Relaxed structures from a DFT study of a Si vacancy near the interface of SiO2 on the polar faces of 4H-SiC

They can include metastable forms and reference structures, such as a clean host or a free molecule. Learned potentials proposed many of the starting structures, and made any amorphous part.

A periodic cell (C182H16O126Si239, charge -3, net moment 1 μB), relaxed in HSE06:
563
Lattice="10.6704 11.089 0 -11.524 11.089 0 -0.8096 0.6209 25.9901" pbc="T T T"
C 4.057 4.632 0.51
C 3.631 15.722 0.513
C 3.165 7.623 0.634
C 2.739 18.713 0.639
C 0.968 5.299 0.732
C -4.944 6.861 0.714
C 6.154 6.861 0.708
C -2.827 9.03 0.711
C 8.271 9.031 0.708
C -3.561 12.135 0.742
C 7.536 12.135 0.741
C -6.59 12.721 0.656
C 4.509 12.721 0.655
C 0.542 16.388 0.734
C 1.885 2.38 0.771
C -1.084 3.052 0.8
C -1.915 6.066 0.816
C 0.18 8.288 0.812
C -5.793 9.816 0.791
C 5.304 9.816 0.785
C -8.781 10.56 0.772
C 2.317 10.56 0.769
C -0.674 11.201 0.778
C 10.423 11.202 0.778
C 1.46 13.469 0.771
C -1.509 14.14 0.801
C -4.492 14.978 0.785
C 6.605 14.979 0.79
C -2.341 17.156 0.812
C -0.245 19.377 0.813
Si 2.749 5.851 1.184
Si -7.899 13.985 1.246
Si 3.201 13.984 1.248
Si 2.324 16.939 1.187
Si -6.223 8.085 1.347
Si 4.874 8.086 1.342
Si -4.065 10.326 1.288
Si 7.031 10.326 1.285
Si -5.789 16.217 1.304
Si 5.308 16.216 1.309
Si 0.606 3.579 1.401
Si -2.362 4.319 1.407
Si -0.228 6.583 1.449
Si -3.245 7.32 1.363
Si 1.893 8.817 1.357
Si -1.117 9.498 1.391
Si -7.063 11.042 1.375
Si 4.035 11.042 1.374
Si 1.032 11.75 1.395
Si -10.067 11.751 1.397
Si -4.927 13.264 1.364
Si 6.17 13.264 1.367
Si 0.181 14.667 1.402
Si -2.788 15.408 1.403
Si -0.654 17.672 1.448
Si -3.672 18.41 1.358
Si 1.465 19.907 1.359
Si -1.544 20.588 1.389
Si -1.892 12.453 1.513
Si 9.204 12.454 1.512
C 2.749 5.841 3.124
C 2.324 16.93 3.131
C -3.222 7.318 3.239
C -6.221 8.071 3.224
C 4.876 8.071 3.214
C 1.904 8.804 3.234
C -4.064 10.312 3.198
C 7.034 10.313 3.193
C -7.063 11.035 3.247
C 4.034 11.036 3.244
C -4.93 13.238 3.242
C 6.167 13.239 3.244
C -7.904 13.985 3.163
C 3.194 13.986 3.167
C -5.797 16.198 3.195
C 5.3 16.199 3.202
C -3.649 18.407 3.232
C 1.478 19.893 3.239
C 0.617 3.607 3.269
C -2.362 4.355 3.272
C -0.223 6.57 3.295
C -1.1 9.52 3.264
C -10.057 11.756 3.268
C 1.041 11.756 3.265
C -1.922 12.476 3.341
C 9.174 12.477 3.339
C 0.192 14.697 3.271
C -2.789 15.444 3.267
C -0.648 17.659 3.294
C -1.525 20.609 3.262
Si 2.34 4.124 3.829
Si 4.447 6.342 3.83
Si -4.506 8.57 3.845
Si 6.589 8.571 3.843
Si -6.216 14.475 3.85
Si 1.915 15.212 3.833
Si 4.021 17.428 3.834
Si 0.208 1.895 3.933
Si -0.652 4.843 3.905
Si -3.66 5.593 3.866
Si 1.497 7.071 3.862
Si -1.515 7.803 3.9
Si -7.492 9.306 3.876
Si 3.606 9.305 3.875
Si 0.618 10.025 3.89
Si -2.371 10.749 3.911
Si 8.725 10.75 3.908
Si -5.354 11.518 3.872
Si 5.743 11.516 3.874
Si -8.34 12.267 3.867
Si 2.758 12.266 3.867
Si -0.216 12.983 3.933
Si -3.227 13.722 3.901
Si 7.87 13.72 3.905
Si 4.882 14.473 3.856
Si -1.08 15.932 3.903
Si -4.088 16.684 3.861
Si 1.069 18.159 3.861
Si -1.944 18.893 3.895
Si 0.189 21.114 3.891
C 2.343 4.12 5.725
C -3.656 5.595 5.748
C 4.453 6.343 5.717
C 1.495 7.072 5.743
C -4.507 8.564 5.737
C 6.589 8.565 5.725
C -6.213 14.465 5.737
C 4.886 14.467 5.748
C 1.917 15.213 5.736
C -4.083 16.685 5.741
C 4.027 17.431 5.73
C 1.067 18.161 5.748
C 0.2 1.896 5.798
C -0.654 4.849 5.774
C -1.512 7.806 5.773
C -7.489 9.302 5.761
C 3.607 9.303 5.752
C 0.619 10.031 5.769
C -2.374 10.754 5.782
C 8.726 10.754 5.775
C -5.355 11.504 5.755
C 5.743 11.503 5.753
C -8.34 12.26 5.76
C 2.755 12.263 5.755
C -0.227 12.986 5.798
C -3.229 13.721 5.773
C 7.868 13.719 5.775
C -1.083 15.938 5.773
C -1.937 18.897 5.766
C 0.195 21.117 5.776
Si 0.643 3.628 6.391
Si -2.367 4.358 6.383
Si 2.767 5.84 6.389
Si -0.208 6.579 6.385
Si -3.23 7.326 6.37
Si -6.212 8.065 6.377
Si 4.883 8.067 6.39
Si 1.911 8.8 6.399
Si -1.082 9.531 6.411
Si -4.082 10.277 6.403
Si 7.016 10.272 6.407
Si -7.061 11.026 6.397
Si 4.034 11.021 6.403
Si -10.043 11.757 6.411
Si 1.057 11.754 6.414
Si -1.945 12.485 6.394
Si 9.15 12.48 6.398
Si -4.941 13.228 6.385
Si 6.158 13.217 6.394
Si -7.912 13.982 6.394
Si 3.186 13.975 6.399
Si 0.213 14.717 6.389
Si -2.801 15.454 6.383
Si -5.801 16.2 6.361
Si 5.303 16.195 6.369
Si 2.336 16.931 6.389
Si -0.646 17.668 6.378
Si -3.661 18.421 6.364
Si 1.48 19.886 6.396
Si -1.516 20.62 6.408
C -0.204 6.584 8.25
C -3.233 7.333 8.237
C -5.802 16.196 8.223
C 5.301 16.199 8.243
C -0.639 17.672 8.246
C -3.658 18.427 8.219
C 0.647 3.629 8.257
C -2.365 4.357 8.25
C 2.765 5.829 8.255
C -6.208 8.063 8.264
C 4.882 8.068 8.256
C -9.188 8.797 8.278
C 1.907 8.805 8.258
C -1.084 9.535 8.284
C -4.083 10.28 8.286
C 7.024 10.274 8.269
C -7.061 11.019 8.285
C 4.027 11.019 8.268
C -10.043 11.759 8.291
C 1.052 11.761 8.292
C -1.948 12.482 8.258
C 9.149 12.478 8.259
C -4.944 13.216 8.258
C 6.154 13.208 8.266
C -7.909 13.971 8.282
C 3.189 13.972 8.287
C 0.217 14.719 8.259
C -2.796 15.451 8.252
C 2.333 16.931 8.278
C -1.51 20.624 8.282
Si -1.924 6.116 8.83
Si 6.566 14.937 8.841
Si -4.542 14.956 8.843
Si -2.371 17.216 8.833
Si -1.052 3.102 8.854
Si 1.072 5.352 8.93
Si -4.929 6.828 8.891
Si -7.908 7.565 8.917
Si 0.221 8.304 8.921
Si -2.795 9.047 8.907
Si -5.787 9.784 8.924
Si -8.766 10.524 8.918
Si 2.343 10.511 8.922
Si -11.763 11.267 8.912
Si -0.659 11.266 8.913
Si -3.65 12.009 8.918
Si 7.442 11.987 8.941
Si -6.643 12.744 8.943
Si -9.613 13.493 8.928
Si 1.485 13.486 8.93
Si -1.487 14.2 8.854
Si -7.491 15.707 8.919
Si 3.608 15.692 8.921
Si 0.624 16.436 8.914
Si -5.371 17.93 8.876
Si -0.231 19.392 8.904
Si -3.239 20.137 8.91
Si 3.183 7.56 8.961
Si 5.314 9.789 8.978
Si 4.455 12.717 8.963
C -1.04 3.093 10.706
C -1.934 6.122 10.671
C 3.033 7.506 10.731
C 5.364 9.952 10.749
C -1.476 14.189 10.708
C -4.546 14.924 10.688
C 6.558 14.938 10.684
C -2.352 17.22 10.676
C -5.21 17.774 10.695
C 1.04 5.312 10.826
C -4.93 6.831 10.782
C -7.903 7.572 10.817
C 0.174 8.312 10.799
C -2.812 9.048 10.794
C -5.791 9.784 10.823
C -8.768 10.525 10.802
C 2.33 10.522 10.799
C -11.758 11.277 10.796
C -0.67 11.279 10.797
C -3.645 12.007 10.821
C 7.483 12.025 10.84
C -9.616 13.494 10.827
C 1.478 13.502 10.828
C -7.491 15.691 10.817
C 3.61 15.71 10.82
C 0.629 16.433 10.816
C -0.227 19.387 10.788
C -3.222 20.144 10.797
C -6.645 12.735 10.864
C 4.436 12.761 10.878
Si -2.36 4.353 11.086
Si -2.802 15.456 11.09
Si -5.323 5.089 11.383
Si 2.776 5.893 11.434
Si -0.24 6.566 11.389
Si -3.21 7.299 11.382
Si -9.201 8.802 11.414
Si 1.951 8.762 11.405
Si -1.085 9.542 11.391
Si -4.078 10.28 11.436
Si 6.972 10.268 11.438
Si -10.053 11.768 11.406
Si 1.061 11.75 11.402
Si -1.934 12.516 11.449
Si 6.176 13.238 11.442
Si -4.918 13.251 11.445
Si -5.776 16.189 11.407
Si 2.339 16.935 11.448
Si -0.683 17.653 11.393
Si -3.656 18.418 11.413
Si -1.518 20.636 11.39
Si -1.507 1.434 11.452
Si 0.6 3.623 11.455
Si -6.195 8.06 11.459
Si 4.061 10.946 11.466
Si -7.076 11.001 11.477
Si -7.925 14.001 11.494
Si 3.176 13.993 11.496
Si 0.177 14.709 11.453
C -2.354 4.34 12.808
C -2.788 15.433 12.812
C -5.278 5.082 13.264
C 2.789 5.863 13.347
C -0.282 6.533 13.293
C -3.195 7.27 13.277
C -9.217 8.797 13.287
C 1.89 8.794 13.295
C -1.085 9.561 13.259
C -4.079 10.281 13.325
C 7.028 10.283 13.348
C -10.044 11.768 13.264
C 1.05 11.766 13.26
C -5.71 16.177 13.288
C -0.707 17.622 13.291
C -3.622 18.369 13.31
C -1.503 20.651 13.255
C -1.505 1.459 13.426
C 0.569 3.626 13.411
C -6.178 8.055 13.401
C -7.077 10.981 13.401
C 4.021 10.98 13.405
C -1.941 12.544 13.424
C -4.902 13.264 13.372
C 6.197 13.269 13.374
C 0.136 14.716 13.405
C 2.359 16.949 13.351
C -7.94 14.012 13.453
C 3.153 14.015 13.46
C 4.933 8.071 13.737
Si -0.896 4.798 13.831
Si -3.454 5.435 13.782
Si -1.491 7.814 13.832
Si -1.333 15.885 13.835
Si -3.895 16.54 13.784
Si -1.929 18.907 13.842
Si -2.741 2.878 13.858
Si -6.542 6.295 13.91
Si 4.558 6.358 13.95
Si 1.442 7.075 13.881
Si -4.43 8.526 13.949
Si -10.483 10.047 13.874
Si 0.634 10.031 13.867
Si -2.362 10.776 13.917
Si 8.723 10.78 13.921
Si 5.739 11.505 13.949
Si 2.748 12.221 13.946
Si -3.169 13.976 13.863
Si 4.923 14.496 13.944
Si 0.994 18.16 13.883
Si 0.225 1.88 13.987
Si 2.257 4.221 14.026
Si 6.618 8.529 14.02
Si -7.542 9.217 14.022
Si -5.353 11.524 13.959
Si -8.362 12.246 13.953
Si -0.197 12.958 13.984
Si -6.175 14.508 13.952
Si 1.822 15.28 14.027
Si 3.59 9.19 14.071
C -2.375 4.408 15.121
C -2.801 15.493 15.124
H 1.261 7.115 15.332
H 0.848 18.231 15.332
O -6.313 6.162 15.546
O -1.563 7.944 15.467
O -10.407 10.209 15.523
O 0.622 10.224 15.516
O -1.894 19.057 15.476
O 4.696 6 15.584
O -4.109 8.563 15.586
O 7.099 8.588 15.647
O -7.768 8.939 15.646
O -2.374 10.52 15.553
O 8.817 10.545 15.561
O -5.462 11.532 15.584
O 5.64 11.577 15.576
O -8.564 12.119 15.589
O 2.515 12.129 15.583
O -6.005 14.614 15.599
O 5.083 14.719 15.582
O 0.429 1.652 15.654
O 2.004 4.465 15.66
O 3.156 9.046 15.719
O -0.006 12.752 15.654
O 1.568 15.577 15.651
Si -2.609 9.006 16.105
Si -2.943 20.121 16.126
H -2.394 4.452 16.206
Si -9.99 11.632 16.203
Si 1.1 11.623 16.196
H -2.813 15.528 16.21
Si -6.368 15.887 16.526
Si 4.753 15.999 16.502
H -0.711 1.743 17.059
Si 2.418 5.112 17.088
O 2.467 6.723 17.125
Si -8.026 8.244 17.097
Si 3.03 8.255 17.116
Si -5.321 11.857 17.14
Si 5.786 11.873 17.127
H -1.13 12.835 17.058
Si 1.973 16.224 17.08
O 2.014 17.838 17.093
O -4.081 12.868 17.337
O 7.013 12.903 17.335
O 3.452 15.662 17.404
O -7.662 15.555 17.451
O -4.835 5.272 17.647
O -2.351 8.956 17.679
O -6.643 12.586 17.75
O 4.457 12.591 17.74
O -5.27 16.268 17.655
O -2.667 20.061 17.704
O -6.572 8.19 17.793
O 4.507 8.23 17.78
O -9.873 11.485 17.811
O 1.237 11.464 17.803
O -1.079 1.574 17.937
O -5.067 10.43 17.881
O 6.061 10.454 17.867
O -1.503 12.647 17.931
O 2.024 9.024 18.148
O -9.02 9.088 18.062
O 1.499 4.575 18.322
O 1.08 15.684 18.321
Si -2.912 13.248 18.378
Si 8.182 13.266 18.377
O -2.38 3.798 18.526
O -2.806 14.867 18.529
Si -5.535 9.076 18.636
Si 5.574 9.095 18.598
O -2.151 6.5 18.73
O -2.583 17.577 18.705
Si -2.713 8.01 18.926
Si -9.626 10.314 18.924
Si 1.472 10.311 18.94
Si -3.12 19.098 18.906
O -4.323 8.089 19.037
O -4.73 19.193 18.976
Si 4.115 13.32 19.141
Si -5.238 5.053 19.237
Si -6.993 13.309 19.158
Si -5.669 16.11 19.247
O -8.56 13.666 19.32
O 2.55 13.695 19.288
O 5.023 14.599 19.445
Si -2.417 5.091 19.494
O -6.08 14.572 19.504
Si -2.847 16.175 19.481
Si 1.87 3.71 19.645
Si 1.45 14.808 19.643
H -6.278 5.966 19.702
O 0.061 10.077 19.691
H -6.701 17.041 19.694
O -0.361 21.104 19.657
O -3.332 12.542 19.777
O 7.761 12.568 19.779
O -6.248 9.532 20.001
O 4.891 9.566 19.98
O -3.897 5.247 20.127
O -4.321 16.325 20.125
O 0.507 3.023 20.192
O -8.596 10.643 20.158
O 2.521 10.664 20.152
O 0.087 14.118 20.184
O -2.061 8.629 20.255
O -6.57 12.229 20.275
O 4.534 12.262 20.279
O -2.489 19.679 20.269
Si 4.07 10.767 20.65
O -1.34 4.865 20.673
Si -7.049 10.75 20.666
O -1.757 15.963 20.653
Si -1.015 9.71 20.828
Si -1.441 20.775 20.809
O 2.422 4.657 20.875
O 2.001 15.752 20.873
Si -0.528 3.609 21.298
O 9.247 10.98 21.308
Si -2.854 12.265 21.284
Si 8.25 12.259 21.275
Si -0.955 14.707 21.286
O -1.859 10.988 21.352
O -1.557 2.463 21.749
O -1.993 13.567 21.736
O 1.05 6.698 21.768
O 0.631 17.792 21.767
O -0.254 9.01 22.077
O -0.673 20.102 22.071
Si 1.651 5.245 22.175
O -6.583 10.678 22.22
O 4.523 10.686 22.208
O -4.186 12.043 22.202
O 6.924 12.031 22.2
Si 1.227 16.338 22.174
O 0.406 4.223 22.493
O -0.02 15.317 22.484
Si 0.19 7.634 22.768
Si -0.232 18.727 22.766
Si -5.479 11.531 23.06
Si 5.624 11.531 23.056
O -1.128 6.79 23.226
O -1.547 17.878 23.224
O 2.534 5.493 23.509
O 2.107 16.582 23.511
O -6.307 12.657 23.841
O 4.797 12.66 23.836
O 1.144 7.921 24.049
O 0.719 19.013 24.049
O -2.265 4.459 24.125
O -2.687 15.548 24.126
O -7.407 14.788 24.24
O 3.69 14.789 24.239
O -1.338 2.033 24.342
O -6.027 5.997 24.323
O -7.167 8.186 24.288
O 3.929 8.185 24.283
O -4.429 8.252 24.303
O 2.375 10.116 24.347
O -4.928 10.656 24.289
O 6.167 10.656 24.287
O -1.768 13.119 24.337
O -6.454 17.086 24.32
O -4.855 19.341 24.3
O -8.721 10.118 24.352
O -2.388 10.378 24.36
O -11.099 11.251 24.353
O -0.001 11.253 24.351
O -8.898 12.671 24.383
O 2.204 12.669 24.381
O -2.815 21.47 24.357
Si -1.508 5.874 24.495
Si -1.93 16.964 24.494
Si -7.848 16.263 24.618
Si 3.25 16.262 24.62
Si -5.785 7.516 24.842
Si 5.312 7.517 24.837
Si -8.661 8.565 24.784
Si 2.436 8.563 24.781
Si 7.31 9.679 24.848
Si -7.446 13.293 24.766
Si 3.656 13.292 24.764
Si -3.787 9.678 24.851
Si -9.601 11.324 24.925
Si 1.499 11.323 24.922
Si -1.465 11.629 24.91
Si 9.631 11.63 24.912
Si -2.3 3.122 25.073
Si -2.724 14.21 25.072
O -0.101 5.669 25.31
O -0.523 16.757 25.311
O -2.551 6.757 25.372
O -4.075 13.232 25.356
O 7.019 13.235 25.355
O -2.97 17.849 25.369
H 0.991 3.009 25.667
H -0.65 8.864 25.709
H -6.631 10.448 25.689
H 4.465 10.45 25.684
H 0.568 14.1 25.668
H -5.27 15.584 25.682
H 5.826 15.587 25.686
H -1.073 19.953 25.71
